Relaxed crystal structures

LiBF4 (Pmn21), relaxed in r2SCAN:
{"group": "Pmn2_1", "cell": {"a": 5.747, "b": 4.557, "c": 4.462}, "sites": [["Li", "2a", 0, 0.4213, 0.506], ["B", "2a", 0, 0.8313, -0.065], ["F", "2a", 0, 0.8045, 0.2443], ["F", "2a", 0, 0.1205, 0.8404], ["F", "4b", 0.1972, 0.684, 0.8163]]}

LiAgF4 (Ibam), relaxed in r2SCAN:
{"group": "Ibam", "cell": {"a": 4.861, "b": 5.844, "c": 10.114}, "sites": [["Li", "4a", 0, 0, 0.25], ["Ag", "4d", 0, 0.5, 0], ["F", "16k", 0.2347, 0.6386, 0.131]]}

LiAgF4 (Pbam), relaxed in r2SCAN:
{"group": "Pbam", "cell": {"a": 4.812, "b": 5.785, "c": 5.295}, "sites": [["Li", "2a", 0, 0, 0], ["Ag", "2d", 0, 0.5, 0.5], ["F", "8i", 0.2416, 0.3669, 0.2489]]}

Na2LiF3 (P-3m1), relaxed in PBEsol:
{"group": "P-3m1", "cell": {"a": 3.127, "c": 7.737}, "sites": [["Li", "1a", 0, 0, 0], ["Na", "2d", "2/3", "1/3", 0.3219], ["F", "2d", "1/3", "2/3", 0.1438], ["F", "1b", 0, 0, 0.5]]}

Na2LiF3 (C2/m), relaxed in PBEsol:
{"group": "C2/m", "cell": {"a": 5.43, "b": 9.426, "c": 5.454, "beta": 109.44}, "sites": [["Li", "4g", 0, 0.1689, 0], ["Na", "2b", 0, 0.5, 0], ["Na", "2c", 0, 0, 0.5], ["Na", "4h", 0, 0.6659, 0.5], ["F", "4i", 0.2297, 0, 0.2351], ["F", "8j", 0.2522, 0.3249, 0.2298]]}

Na2LiF3 (C2/c), relaxed in PBEsol:
{"group": "C2/c", "cell": {"a": 5.46, "b": 9.536, "c": 5.386, "beta": 108.66}, "sites": [["Li", "4e", 0, 0.0687, 0.25], ["Na", "4e", 0, 0.4139, 0.25], ["Na", "4e", 0, 0.7489, 0.25], ["F", "4d", 0.25, 0.25, 0.5], ["F", "8f", 0.2753, 0.5747, 0.4917]]}

LiBF4 (P21/m), relaxed in r2SCAN:
{"group": "P2_1/m", "cell": {"a": 4.615, "b": 6.528, "c": 4.435, "beta": 99.39}, "sites": [["Li", "2a", 0, 0, 0], ["B", "2e", 0.1627, 0.25, 0.6187], ["F", "2e", 0.1284, 0.25, 0.2978], ["F", "2e", 0.8818, 0.25, 0.7151], ["F", "4f", 0.3028, 0.073, 0.7389]]}

Na2LiF3 (C2/m), relaxed in r2SCAN:
{"group": "C2/m", "cell": {"a": 5.396, "b": 9.367, "c": 5.42, "beta": 109.41}, "sites": [["Li", "4g", 0, 0.1687, 0], ["Na", "2b", 0, 0.5, 0], ["Na", "2c", 0, 0, 0.5], ["Na", "4h", 0, 0.6656, 0.5], ["F", "4i", 0.2302, 0, 0.235], ["F", "8j", 0.2522, 0.3253, 0.2304]]}
